Relaxed surfaces of Mo3NiB3 (Cmcm)

Miller indices refer to the conventional cell with roughly a = 3.2 Å, b = 8.4 Å, c = 10.7 Å. A slab's termination, or an adsorbate's site, needn't be the most stable one. Unless it was free, the lattice is the bulk crystal's, which may come from another functional.

A (130) slab (30 B, 30 Mo and 10 Ni atoms), relaxed in r2SCAN:
70
Lattice="6.3555 0 0 0 10.7302 0 0 0 23.983" pbc="T T F"
B 3.292 1.052 7.344
B 3.292 4.313 7.344
B 3.863 2.683 7.479
B 5.565 8.048 7.627
Mo 5.506 1.169 7.665
Mo 5.506 4.196 7.665
Ni 1.556 0.022 7.777
Ni 1.556 5.343 7.777
B 6.201 6.467 7.846
B 6.201 9.628 7.846
Mo 1.618 2.683 7.896
Mo 1.49 8.048 7.981
Mo 3.933 6.5 8.105
Mo 3.933 9.595 8.105
B 0.882 1.113 9.383
B 0.882 4.252 9.383
Mo 3.196 1.174 9.622
Mo 3.196 4.191 9.622
B 3.238 8.048 9.635
Mo 5.528 2.683 9.872
Ni 5.566 5.368 9.886
Mo 5.575 8.048 9.921
Ni 5.566 10.727 9.886
B 1.533 2.683 10.151
Mo 1.565 6.533 10.158
Mo 1.565 9.562 10.158
B 3.892 6.488 10.371
B 3.892 9.607 10.371
B 4.868 1.098 11.502
B 4.868 4.267 11.502
Mo 0.808 1.173 11.719
Mo 0.808 4.192 11.719
B 0.85 8.048 11.738
Ni 3.182 0 11.992
Mo 3.192 2.683 11.995
Ni 3.182 5.365 11.992
Mo 3.172 8.048 11.988
B 5.515 2.683 12.245
Mo 5.557 6.538 12.264
Mo 5.557 9.557 12.264
B 1.497 6.463 12.481
B 1.497 9.632 12.481
B 2.473 1.123 13.612
B 2.473 4.242 13.612
Mo 4.799 1.168 13.825
Mo 4.799 4.197 13.825
B 4.831 8.048 13.832
Ni 0.799 0.003 14.097
Mo 0.79 2.683 14.062
Ni 0.799 5.362 14.097
Mo 0.837 8.048 14.111
B 3.127 2.683 14.348
Mo 3.169 6.539 14.361
Mo 3.169 9.556 14.361
B 5.483 6.478 14.6
B 5.483 9.618 14.6
Mo 2.432 1.135 15.878
Mo 2.432 4.23 15.878
Mo 4.875 2.683 16.002
B 0.164 1.102 16.137
B 0.164 4.263 16.137
Mo 4.747 8.048 16.087
Ni 4.809 5.387 16.206
Ni 4.809 10.708 16.206
Mo 0.859 6.534 16.318
Mo 0.859 9.561 16.318
B 0.8 2.683 16.356
B 2.502 8.048 16.504
B 3.073 6.417 16.639
B 3.073 9.679 16.639

A (010) slab (18 B, 18 Mo and 6 Ni atoms), relaxed in r2SCAN with the first 14 atoms held:
42
Lattice="3.177 0 0 0 10.7302 0 0 0 26.197" pbc="T T F"
B 1.588 8.048 11.495
Mo 1.588 1.165 11.55
Mo 1.588 4.2 11.55
B 0 2.683 12.227
Mo 0 6.53 12.172
Mo 0 9.565 12.172
B 0 1.115 13.225
B 0 4.25 13.225
Ni 1.588 0 13.964
Mo 1.588 2.683 13.959
Ni 1.588 5.365 13.964
Mo 1.588 8.048 13.968
B 0 6.48 14.702
B 0 9.615 14.702
Mo 0 1.12 7.423
Mo 0 4.245 7.423
B 0 8.048 7.531
B 1.588 2.683 7.907
Mo 1.588 6.527 7.962
Mo 1.588 9.568 7.962
B 1.588 1.14 8.974
B 1.588 4.225 8.974
Mo 0 2.683 9.755
Ni 0 5.373 9.759
Mo 0 8.048 9.813
Ni 0 10.722 9.759
B 1.588 6.479 10.473
B 1.588 9.616 10.473
B 0 8.048 15.732
Mo 0 1.139 15.774
Mo 0 4.226 15.774
B 1.588 2.683 16.421
Mo 1.588 6.526 16.363
Mo 1.588 9.569 16.363
B 1.588 1.102 17.48
B 1.588 4.263 17.48
Mo 0 2.683 17.988
Ni 0 5.389 18.245
Mo 0 8.048 18.207
Ni 0 10.706 18.245
B 1.588 6.522 18.654
B 1.588 9.573 18.654

A (113) slab (30 B, 30 Mo and 10 Ni atoms), relaxed in r2SCAN with the first 24 atoms held:
70
Lattice="4.4951 0 0 -1.127 13.9511 0 0 0 25.7797" pbc="T T F"
Mo 2.237 5.568 10.807
B 3.432 7.532 10.818
Mo 0.008 12.403 10.976
Mo 3.377 0.163 11.292
B 0.129 2.152 11.35
B 2.375 11.793 11.632
Ni 1.123 10.152 11.862
B -0.129 8.512 12.091
B 3.243 4.201 12.374
Mo -0.005 6.191 12.432
Mo 2.237 7.902 12.747
Mo 1.135 0.786 12.916
B 3.309 12.773 12.905
Ni 3.372 2.227 13.005
Mo 1.115 3.668 13.093
B 2.309 5.632 13.104
Mo 3.381 10.503 13.262
B 3.502 0.253 13.636
Mo 1.127 12.214 13.577
B 1.252 9.893 13.918
Ni 0 8.253 14.148
B 3.243 6.612 14.377
B 2.12 2.302 14.66
Mo 3.368 4.291 14.718
Ni 3.313 13.793 7.415
B 2.088 12.218 7.602
B 1.07 7.996 7.915
Mo 2.208 9.963 8.031
B 0.024 9.383 8.151
Mo -0.036 11.672 8.247
B 2.249 2.598 8.372
Ni 1.089 6.025 8.448
Mo 3.353 4.577 8.552
Mo 3.328 7.458 8.559
Mo 2.305 0.335 8.739
B 1.187 3.978 8.652
Mo -0.012 2.073 9.049
B -0.975 13.707 9.346
Ni 2.253 12.061 9.647
B 0.967 10.413 9.812
B -0.107 6.105 10.094
Mo 1.122 8.098 10.179
Mo 3.351 9.8 10.43
B 1.084 0.734 10.617
Mo 2.256 2.718 10.673
Ni 0.02 4.138 10.727
Mo 1.113 5.995 15.037
B 2.187 10.883 15.207
Mo 3.359 12.889 15.248
Ni 2.221 0.33 15.289
Mo -0.014 1.745 15.337
B 1.18 3.732 15.406
Mo 2.262 8.609 15.576
Mo 0 10.312 15.835
B 1.216 12.308 15.925
B 0.159 7.995 16.203
Ni 3.351 6.327 16.346
B 2.131 4.692 16.844
Mo 2.255 2.383 16.95
Mo -0.033 4.144 17.244
B 1.046 0.484 17.381
Mo 2.283 10.948 17.457
Mo 2.248 13.851 17.473
B 0.012 1.898 17.627
Ni 0.031 12.384 17.582
Mo 1.169 6.714 17.725
B 1.096 9.015 17.876
Mo 3.395 8.432 17.975
B 0.054 10.403 18.102
B 3.575 6.225 18.308

A (001) slab (12 B, 12 Mo and 4 Ni atoms), relaxed in r2SCAN:
28
Lattice="3.177 0 0 0 8.4102 0 0 0 25.3102" pbc="T T F"
Ni 0 8.399 7.409
B 1.588 0.814 8.279
Mo 0 2.459 8.538
B 0 4.952 8.52
Mo 1.588 6.601 8.503
B 1.588 1.748 9.92
Mo 1.588 4.195 9.968
B 0 5.945 10.006
Mo 0 8.398 9.95
B 1.588 0.728 11.504
Mo 0 2.401 11.505
Mo 1.588 6.633 11.502
B 0 4.957 11.559
Ni 1.588 4.194 12.643
Ni 0 0.011 12.667
Mo 1.588 1.804 13.805
B 0 3.477 13.806
Mo 0 5.982 13.808
B 1.588 7.658 13.751
Mo 0 0.011 15.342
B 1.588 6.67 15.304
B 0 2.457 15.391
Mo 1.588 4.217 15.36
Mo 1.588 1.746 16.772
Mo 0 6.014 16.807
B 1.588 7.663 16.79
B 0 3.391 17.031
Ni 1.588 4.216 17.901

A (131) slab (30 B, 30 Mo and 10 Ni atoms), relaxed in r2SCAN with the first 27 atoms held:
70
Lattice="6.3555 0 0 2.3822 10.9341 0 0 0 24.6248" pbc="T T F"
Mo 6.35 8.927 10.447
Ni 3.973 10.126 10.384
B 3.271 3.458 10.713
B 2.294 8.936 10.658
Mo 1.594 1.824 10.904
Mo 5.57 3.37 10.905
B 3.931 1.776 11.146
Ni 1.591 4.457 11.416
B 5.607 7.138 11.685
Mo 3.968 5.544 11.926
Mo 1.588 7.09 11.928
B 6.267 5.455 12.118
B 3.271 10.912 12.173
Ni 7.947 9.722 12.447
Mo 5.57 10.921 12.384
Mo 3.968 8.522 12.51
B 6.267 8.532 12.721
B 0.889 3.054 12.776
Mo 5.568 1.419 12.966
Mo 3.188 2.966 12.968
B 1.549 1.372 13.209
Ni 5.565 4.053 13.478
B 3.224 6.733 13.748
Mo 1.585 5.14 13.989
Mo 5.561 6.686 13.991
B 3.885 5.051 14.181
B 7.244 10.508 14.236
Ni 6.194 5.325 7.475
B 3.956 7.972 7.677
Mo 2.248 6.391 7.903
B 4.607 6.44 7.934
Mo 6.268 7.937 8.029
B 5.705 0.685 8.095
B 4.599 9.501 8.081
Ni 6.338 10.566 8.313
Mo 1.564 0.76 8.424
Mo 2.345 9.371 8.433
B 5.719 3.81 8.641
B 6.293 2.209 8.653
Mo 3.988 2.208 8.942
Mo 1.585 3.765 8.934
Ni 4.048 4.856 9.136
B 7.999 7.547 9.654
Mo 6.336 5.929 9.864
Mo 3.968 7.48 9.942
B 3.273 0.373 10.096
B 2.341 5.833 10.058
Mo 5.587 0.408 10.352
Ni 5.555 9.317 14.499
Mo 3.206 10.532 14.462
Mo 7.92 8.108 14.552
B 4.833 2.677 14.837
B 3.88 8.131 14.797
Mo 3.192 1.024 14.921
Mo 0.825 2.601 15.124
B 5.503 0.967 15.237
Ni 3.124 3.671 15.705
Mo 5.589 4.759 15.938
Mo 3.157 6.303 15.957
B 1.434 4.652 16.207
B 7.236 6.244 16.38
Mo 5.595 7.73 16.468
Mo 7.187 10.076 16.463
Ni 3.2 8.885 16.577
B 2.508 2.094 16.788
B 7.807 7.816 16.807
B 4.942 9.955 16.775
Mo 0.866 0.577 16.859
Mo 4.836 2.072 16.973
B 3.154 0.573 17.199
